Relaxed structures: P63/mmc Nb2GaC(0001) on P63/mmc Ru(0001)

3 cells of Nb2GaC(0001) on 4 of Ru(0001), with [01-10] along [11-20]; the film is strained by −0.3% and −0.3% in the plane and +0.3% along its normal. The learned potential PET-MAD placed the film on the substrate, for up to three pairs of terminations. DFT then relaxed up to 6 Å on each side of the interface, with the rest of the substrate held and the rest of the film rigid, and the same atoms of each slab alone.

The strained slab of P63/mmc Nb2GaC(0001) alone (6 C, 6 Ga and 12 Nb atoms), relaxed in r2SCAN+rVV10:
24
Lattice="5.3983 0 0 -2.6992 4.6751 0 0 0 25.6" pbc="T T F"
Nb 0.888 1.542 7.123
Nb 3.587 3.1 7.123
Nb 0.888 4.659 7.123
C 2.688 1.543 8.274
C -0.011 3.101 8.274
C 2.688 4.659 8.274
Nb 4.487 1.543 9.523
Nb 1.788 3.101 9.523
Nb -0.911 4.659 9.523
Ga 0.891 1.546 11.709
Ga 3.59 3.104 11.709
Ga 0.891 4.663 11.709
Nb 4.487 1.546 13.876
Nb 1.788 3.104 13.876
Nb -0.911 4.663 13.876
C 2.686 1.545 15.107
C -0.013 3.104 15.107
C 2.686 4.662 15.107
Nb 0.889 1.546 16.335
Nb 3.588 3.104 16.335
Nb 0.889 4.663 16.335
Ga 4.498 1.545 18.441
Ga 1.799 3.103 18.441
Ga -0.9 4.662 18.441
